Relaxed structures: In0.25Ga0.75As/AlAs on GaAs(110)

Each layer is strained to the substrate's lattice, and an alloy is one quasirandom cell.

A superlattice of the two layers (Al32As64Ga24In8), relaxed in r2SCAN:
128
Lattice="7.9917 0 0 0 11.302 0 0 0 32.5491" pbc="T T T"
As 1.999 4.301 0.949
As 5.997 4.269 0.92
As 2.088 9.827 0.91
Ga 4.013 5.679 1.003
Ga 7.977 5.683 1.013
Ga 4.02 11.259 1.014
In 7.967 11.284 0.99
As 5.906 9.735 1.055
As 3.996 1.207 3.112
In 2.023 2.857 3.116
In 5.971 2.857 3.11
As 4.077 6.937 3.123
As 7.907 6.958 3.12
Ga 5.979 8.436 3.148
In 2.007 8.474 3.121
As 0.001 1.291 3.21
Ga 4.006 5.681 5.22
Ga 7.978 5.676 5.223
As 5.992 9.835 5.201
Ga 4.013 11.274 5.225
Ga 7.971 11.277 5.238
As 2.01 4.313 5.264
As 5.98 4.293 5.272
As 1.995 9.919 5.285
As 4.013 1.41 7.234
As 7.981 1.494 7.153
Ga 2.018 2.853 7.218
Ga 5.978 2.855 7.22
As -0.001 7.083 7.235
As 3.995 7.063 7.226
Ga 2.009 8.456 7.225
Ga 5.981 8.454 7.23
As 1.996 4.287 9.206
As 5.993 4.266 9.2
Ga 7.978 5.672 9.245
As 2.081 9.838 9.201
Ga 4.016 11.264 9.24
Ga 4.007 5.669 9.25
As 5.908 9.752 9.294
In 7.967 11.3 9.275
As 3.994 1.211 11.341
In 2.024 2.865 11.387
In 5.965 2.865 11.397
As 4.076 6.917 11.379
As 7.905 6.951 11.351
Ga 5.973 8.425 11.372
In 2.01 8.461 11.395
As -0.001 1.305 11.499
As 5.99 9.831 13.417
Ga 4.012 11.273 13.445
As 2.001 4.32 13.536
Ga 4.008 5.689 13.498
Ga 7.974 5.687 13.462
As 1.995 9.919 13.549
Ga 7.967 11.272 13.511
As 5.986 4.291 13.568
As 4.002 1.417 15.439
As 7.982 1.419 15.485
Ga 1.996 2.833 15.473
Ga 5.992 2.834 15.511
As -0.001 7.087 15.473
As 3.994 7.097 15.493
Ga 1.995 8.496 15.516
Ga 5.993 8.493 15.466
Al 3.995 0.02 17.463
Al 7.991 0.018 17.49
As 1.998 4.241 17.485
As 5.992 4.254 17.504
Al 0.001 5.659 17.47
Al 3.992 5.659 17.478
As 1.997 9.914 17.507
As 5.993 9.912 17.47
As 3.997 1.423 19.479
As 7.99 1.427 19.492
Al 1.999 2.838 19.491
Al 5.992 2.84 19.498
As 0 7.074 19.477
As 3.995 7.075 19.482
Al 1.998 8.49 19.495
Al 5.993 8.491 19.473
Al 3.997 0.014 21.489
Al 7.991 0.013 21.49
As 1.999 4.253 21.492
As 5.993 4.254 21.496
Al 0 5.669 21.489
Al 3.996 5.668 21.49
As 1.998 9.902 21.496
As 5.994 9.897 21.486
As 0 1.428 23.489
As 3.997 1.424 23.498
Al 2 2.843 23.496
Al 5.994 2.843 23.496
As 0.001 7.075 23.499
As 3.996 7.076 23.495
Al 1.999 8.49 23.497
Al 5.994 8.491 23.497
Al 0 0.013 25.487
Al 3.998 0.013 25.507
As 2 4.252 25.502
As 5.994 4.253 25.498
Al 0.001 5.669 25.51
Al 3.998 5.67 25.502
As 1.999 9.903 25.495
As 5.996 9.899 25.507
As 0.001 1.418 27.486
As 3.999 1.417 27.521
Al 2 2.832 27.499
Al 5.996 2.833 27.492
As 0.002 7.078 27.521
As 3.997 7.089 27.503
Al 1.998 8.498 27.501
Al 5.998 8.5 27.524
Al 0.003 0.019 29.496
Al 3.998 0.017 29.543
As 2.008 4.246 29.497
As 5.99 4.256 29.479
Al 0.004 5.657 29.526
Al 3.997 5.657 29.49
As 2 9.905 29.505
As 5.997 9.903 29.546
As 0.001 1.507 31.431
Al 2.022 2.861 31.516
Al 5.98 2.86 31.481
As 3.999 7.04 31.504
As 0.002 7.074 31.535
Al 2.017 8.452 31.477
Al 5.98 8.451 31.532
As 4.007 1.417 31.57
